Relaxed structures: R-3m NaScO2(0001) on Pnma NdBO3(011)

6 cells of NaScO2(0001) on 1 of NdBO3(011), with [1-100] along [100]; the film is strained by +4.2% and +0.6% in the plane and −0.9% along its normal. The learned potential PET-MAD placed the film on the substrate, for up to three pairs of terminations. DFT then relaxed up to 6 Å on each side of the interface, with the rest of the substrate held and the rest of the film rigid, and the same atoms of each slab alone.

The interface (20 B, 24 Na, 20 Nd, 108 O and 24 Sc atoms), relaxed in r2SCAN+rVV10:
196
Lattice="5.6952 0 0 0 9.5193 0 0 0 56" pbc="T T F"
O 0.694 4.676 7.066
O 2.148 9.434 7.066
Nd 1.452 2.323 7.197
Nd 1.401 7.08 7.198
O 5.188 1.205 7.772
O 3.361 3.519 7.808
O 3.358 5.965 7.772
O 5.182 8.278 7.806
B 0.542 4.682 8.42
B 3.351 4.753 8.396
B 2.301 9.441 8.42
B 5.192 9.512 8.394
O 2.304 1.113 9.116
O 0.544 5.872 9.117
O 0.593 3.514 9.155
O 2.254 8.274 9.155
O 5.141 0.011 9.797
O 3.403 4.771 9.798
Nd 4.255 2.391 9.923
Nd 4.289 7.153 9.922
Nd 1.364 0.102 11.361
Nd 1.485 4.861 11.363
O 2.33 2.445 11.531
O 0.518 7.204 11.532
O 5.119 3.803 12.079
O 3.424 8.563 12.079
O 5.191 1.429 12.165
O 3.352 6.188 12.165
B 5.215 2.646 12.801
B 3.328 7.406 12.801
B 2.367 2.475 12.908
B 0.48 7.234 12.908
O 2.343 3.693 13.543
O 0.504 8.452 13.543
O 2.271 1.318 13.63
O 0.577 6.078 13.63
O 5.191 2.682 14.174
O 3.352 7.441 14.174
Nd 4.316 0.266 14.286
Nd 4.227 5.025 14.286
Nd 1.379 2.764 15.697
Nd 1.469 7.524 15.697
O 0.504 0.348 15.81
O 2.343 5.108 15.81
O 3.424 1.712 16.354
O 5.191 4.097 16.441
O 5.119 6.471 16.354
O 3.352 8.856 16.441
B 3.328 0.555 17.076
B 5.215 5.314 17.076
B 0.48 0.383 17.183
B 2.367 5.143 17.183
O 0.504 1.601 17.818
O 2.343 6.361 17.818
O 2.271 3.986 17.905
O 0.577 8.746 17.905
O 3.352 0.59 18.449
O 5.191 5.35 18.449
Nd 4.316 2.934 18.562
Nd 4.227 7.693 18.562
Nd 1.469 0.673 19.973
Nd 1.379 5.432 19.973
O 0.504 3.016 20.086
O 2.343 7.776 20.086
O 3.424 4.38 20.63
O 5.119 9.139 20.63
O 3.352 2.005 20.716
O 5.191 6.765 20.716
B 3.328 3.223 21.352
B 5.215 7.983 21.352
B 0.48 3.051 21.459
B 2.367 7.811 21.459
O 0.504 4.269 22.094
O 2.343 9.029 22.094
O 0.57 1.9 22.182
O 2.268 6.656 22.181
O 3.362 3.258 22.721
O 5.185 8.018 22.724
Nd 4.311 5.599 22.842
Nd 4.233 0.837 22.858
Nd 1.451 3.321 24.227
Nd 1.389 8.081 24.244
O 2.307 0.946 24.314
O 0.489 5.675 24.393
O 3.414 6.985 24.914
O 5.13 2.236 24.951
O 3.342 4.62 24.992
O 5.196 9.383 25.062
B 3.361 5.828 25.637
B 2.439 0.967 25.682
B 5.245 1.084 25.701
B 0.463 5.72 25.765
O 2.445 2.19 26.297
O 2.457 9.28 26.322
O 0.501 6.966 26.365
O 0.524 4.525 26.458
O 3.478 5.847 27.004
O 5.279 1.147 27.06
Nd 4.21 3.467 27.098
Nd 4.27 8.118 27.141
Na 1.223 2.625 28.024
Na 1.453 5.877 28.064
Na 1.234 9.273 28.062
O 5.079 2.819 29.404
O 2.307 4.246 29.404
O 2.324 7.56 29.381
O 5.088 8.98 29.397
O 2.207 1.163 29.524
O 5.185 5.921 29.484
Sc 3.297 5.908 30.426
Sc 0.349 1.156 30.548
Sc 3.212 2.733 30.511
Sc 0.365 4.34 30.534
Sc 0.37 7.48 30.539
Sc 3.22 9.085 30.495
O 4.183 1.145 31.581
O 1.282 2.734 31.609
O 4.172 4.335 31.59
O 1.37 5.909 31.562
O 4.17 7.488 31.59
O 1.293 9.085 31.598
Na 2.271 7.481 33.148
Na 2.247 1.146 33.168
Na 5.101 2.742 33.175
Na 2.266 4.338 33.151
Na 5.091 5.909 33.171
Na 5.1 9.075 33.173
O 0.343 1.148 34.735
O 3.191 2.735 34.735
O 0.343 4.321 34.735
O 3.191 5.908 34.735
O 0.343 7.495 34.735
O 3.191 9.081 34.735
Sc 4.139 1.148 35.824
Sc 1.292 2.735 35.824
Sc 4.139 4.322 35.824
Sc 1.292 5.908 35.824
Sc 4.139 7.495 35.824
Sc 1.292 9.081 35.824
O 2.24 1.148 36.913
O 5.087 2.734 36.913
O 2.24 4.321 36.913
O 5.087 5.907 36.913
O 2.24 7.494 36.913
O 5.087 9.081 36.913
Na 0.342 1.149 38.477
Na 3.19 2.735 38.477
Na 0.342 4.322 38.477
Na 3.19 5.908 38.477
Na 0.342 7.495 38.477
Na 3.19 9.081 38.477
O 4.14 1.148 40.04
O 1.292 2.735 40.04
O 4.14 4.321 40.04
O 1.292 5.908 40.04
O 4.14 7.495 40.04
O 1.292 9.081 40.04
Sc 2.241 1.148 41.13
Sc 5.089 2.735 41.13
Sc 2.241 4.322 41.13
Sc 5.089 5.908 41.13
Sc 2.241 7.495 41.13
Sc 5.089 9.081 41.13
O 0.341 1.148 42.219
O 3.189 2.734 42.219
O 0.341 4.321 42.219
O 3.189 5.907 42.219
O 0.341 7.494 42.219
O 3.189 9.081 42.219
Na 4.136 1.149 43.769
Na 1.256 2.736 43.805
Na 4.136 4.322 43.769
Na 1.256 5.909 43.805
Na 4.136 7.495 43.769
Na 1.256 9.082 43.805
O 2.19 1.149 45.314
O 5.083 2.736 45.347
O 2.19 4.322 45.314
O 5.083 5.909 45.347
O 2.19 7.495 45.314
O 5.083 9.082 45.347
Sc 3.176 2.738 46.34
Sc 3.176 5.911 46.34
Sc 3.176 9.084 46.34
Sc 0.266 1.151 46.498
Sc 0.266 4.324 46.498
Sc 0.266 7.497 46.498
O 4.064 1.149 47.419
O 4.064 4.322 47.419
O 4.064 7.496 47.419
O 1.315 2.737 47.528
O 1.315 5.911 47.528
O 1.315 9.084 47.528
Na 2.298 1.151 48.795
Na 2.298 4.324 48.795
Na 2.298 7.497 48.795

The strained slab of R-3m NaScO2(0001) alone (24 Na, 48 O and 24 Sc atoms), relaxed in r2SCAN+rVV10:
96
Lattice="5.6952 0 0 0 9.5193 0 0 0 34.56" pbc="T T F"
Na 1.255 2.724 6.973
Na 1.255 5.898 6.973
Na 1.255 9.071 6.973
O 2.234 1.138 8.195
O 2.234 4.311 8.195
O 2.234 7.484 8.195
O 5.183 2.725 8.306
O 5.183 5.898 8.306
O 5.183 9.071 8.306
Sc 3.289 2.725 9.234
Sc 3.289 5.898 9.235
Sc 3.289 9.071 9.234
Sc 0.375 1.138 9.397
Sc 0.375 4.311 9.397
Sc 0.375 7.484 9.397
O 4.16 1.138 10.378
O 1.359 2.725 10.419
O 4.16 4.311 10.378
O 1.359 5.898 10.419
O 4.16 7.484 10.378
O 1.359 9.071 10.419
Na 2.292 1.138 11.952
Na 5.104 2.725 11.988
Na 2.291 4.311 11.952
Na 5.104 5.898 11.988
Na 2.291 7.484 11.952
Na 5.104 9.071 11.988
O 0.36 1.138 13.541
O 3.208 2.725 13.541
O 0.36 4.311 13.541
O 3.208 5.898 13.541
O 0.36 7.484 13.541
O 3.208 9.071 13.541
Sc 4.156 1.138 14.631
Sc 1.309 2.725 14.631
Sc 4.156 4.311 14.631
Sc 1.309 5.898 14.631
Sc 4.156 7.485 14.631
Sc 1.309 9.071 14.631
O 2.257 1.138 15.72
O 5.104 2.724 15.72
O 2.257 4.311 15.72
O 5.104 5.897 15.72
O 2.257 7.484 15.72
O 5.104 9.07 15.72
Na 0.359 1.139 17.283
Na 3.207 2.725 17.283
Na 0.359 4.312 17.283
Na 3.207 5.898 17.283
Na 0.359 7.485 17.283
Na 3.207 9.071 17.283
O 4.157 1.138 18.847
O 1.309 2.725 18.847
O 4.157 4.311 18.847
O 1.309 5.898 18.847
O 4.157 7.484 18.847
O 1.309 9.071 18.847
Sc 2.258 1.138 19.936
Sc 5.106 2.725 19.936
Sc 2.258 4.311 19.936
Sc 5.106 5.898 19.936
Sc 2.258 7.485 19.936
Sc 5.106 9.071 19.936
O 0.358 1.138 21.026
O 3.206 2.724 21.026
O 0.358 4.311 21.026
O 3.206 5.897 21.026
O 0.358 7.484 21.026
O 3.206 9.07 21.026
Na 4.153 1.139 22.576
Na 1.273 2.725 22.611
Na 4.153 4.312 22.576
Na 1.273 5.899 22.611
Na 4.153 7.485 22.576
Na 1.273 9.072 22.611
O 2.207 1.139 24.121
O 2.207 4.312 24.121
O 2.207 7.485 24.121
O 5.1 2.726 24.154
O 5.1 5.899 24.154
O 5.1 9.072 24.154
Sc 3.193 2.728 25.147
Sc 3.193 5.901 25.147
Sc 3.193 9.074 25.147
Sc 0.282 1.141 25.305
Sc 0.282 4.314 25.305
Sc 0.282 7.487 25.305
O 4.081 1.139 26.226
O 4.081 4.312 26.226
O 4.081 7.486 26.226
O 1.331 2.727 26.335
O 1.331 5.901 26.335
O 1.331 9.074 26.335
Na 2.315 1.141 27.602
Na 2.315 4.314 27.602
Na 2.315 7.487 27.602
